Relaxed structures: Im-3m Ta(110) on Fm-3m K2O(111)

7 cells of Ta(110) on 3 of K2O(111), with [1-10] along [10-1]; the film is strained by +0.9% and −3.9% in the plane and +1.5% along its normal. The learned potential PET-MAD placed the film on the substrate, for up to three pairs of terminations. DFT then relaxed up to 6 Å on each side of the interface, with the rest of the substrate held and the rest of the film rigid, and the same atoms of each slab alone.

The interface (K30O15Ta35), relaxed in r2SCAN+rVV10:
80
Lattice="4.477 0 0 -2.2385 11.6317 0 0 0 43.2" pbc="T T F"
K 2.24 1.284 6.941
K 0.002 5.161 6.941
K 2.24 9.038 6.941
O 0 2.579 7.987
O 2.239 6.456 7.987
O 0 10.333 7.987
K 2.242 3.873 8.895
K 0.003 7.75 8.895
K -2.235 11.627 8.895
K -0.002 2.581 10.719
K 2.236 6.459 10.719
K -0.002 10.336 10.719
O 2.241 3.875 11.634
O 0.003 7.752 11.634
O -2.236 11.629 11.634
K 2.239 1.292 12.529
K 0 5.17 12.529
K 2.239 9.047 12.529
K 0 0 14.357
K 2.239 3.877 14.357
K 0 7.754 14.357
O 2.239 1.292 15.271
O 0 5.17 15.271
O 2.239 9.047 15.271
K 0 2.585 16.185
K 2.239 6.462 16.185
K 0 10.339 16.185
K 2.239 1.292 18.013
K 0 5.17 18.013
K 2.239 9.047 18.013
O 0.001 2.584 18.872
O 2.24 6.463 18.872
O 0.001 10.341 18.875
K 0.001 0.003 19.802
K 2.241 3.876 19.795
K 0.001 7.757 19.798
K 0.002 2.585 21.688
K 2.238 6.462 21.682
K 0.001 10.345 21.69
O 0.001 0.001 22.418
O 2.24 3.881 22.412
O 0 7.755 22.404
K 0.002 5.178 23.634
K 2.24 9.046 23.64
K 2.242 1.296 23.653
Ta 2.219 1.38 27.321
Ta -0.022 3.04 27.282
Ta 2.217 4.704 27.273
Ta -0.021 6.365 27.297
Ta 2.218 8.027 27.302
Ta -0.021 9.69 27.289
Ta 2.218 11.35 27.264
Ta -0.019 1.375 29.561
Ta 2.219 3.05 29.567
Ta -0.018 4.702 29.562
Ta 2.22 6.36 29.565
Ta -0.019 8.027 29.567
Ta 2.22 9.696 29.562
Ta -0.018 11.345 29.568
Ta 2.225 1.38 31.899
Ta -0.014 3.041 31.899
Ta 2.225 4.703 31.899
Ta -0.014 6.365 31.899
Ta 2.225 8.026 31.899
Ta -0.014 9.688 31.899
Ta 2.225 11.35 31.899
Ta -0.012 1.379 34.288
Ta 2.226 3.041 34.288
Ta -0.012 4.703 34.288
Ta 2.226 6.364 34.288
Ta -0.012 8.026 34.288
Ta 2.226 9.688 34.288
Ta -0.012 11.349 34.288
Ta 2.23 1.379 36.526
Ta -0.008 3.041 36.526
Ta 2.23 4.703 36.526
Ta -0.008 6.364 36.526
Ta 2.23 8.026 36.526
Ta -0.008 9.688 36.526
Ta 2.23 11.349 36.526

The strained slab of Im-3m Ta(110) alone (Ta35), relaxed in r2SCAN+rVV10:
35
Lattice="4.477 0 0 -2.2385 11.6317 0 0 0 22.4" pbc="T T F"
Ta 2.223 1.381 6.597
Ta -0.015 3.043 6.597
Ta 2.223 4.704 6.597
Ta -0.015 6.366 6.597
Ta 2.223 8.028 6.597
Ta -0.015 9.69 6.597
Ta 2.223 11.351 6.597
Ta -0.016 1.381 8.856
Ta 2.223 3.043 8.856
Ta -0.016 4.705 8.857
Ta 2.223 6.366 8.857
Ta -0.016 8.028 8.856
Ta 2.223 9.69 8.856
Ta -0.016 11.351 8.856
Ta 2.221 1.381 11.201
Ta -0.017 3.043 11.201
Ta 2.221 4.705 11.201
Ta -0.017 6.366 11.201
Ta 2.221 8.028 11.201
Ta -0.017 9.69 11.201
Ta 2.222 11.351 11.201
Ta -0.015 1.381 13.59
Ta 2.223 3.043 13.59
Ta -0.015 4.704 13.59
Ta 2.223 6.366 13.59
Ta -0.015 8.028 13.59
Ta 2.223 9.689 13.59
Ta -0.015 11.351 13.59
Ta 2.227 1.381 15.828
Ta -0.012 3.043 15.828
Ta 2.227 4.704 15.828
Ta -0.012 6.366 15.828
Ta 2.227 8.028 15.828
Ta -0.012 9.689 15.828
Ta 2.227 11.351 15.828
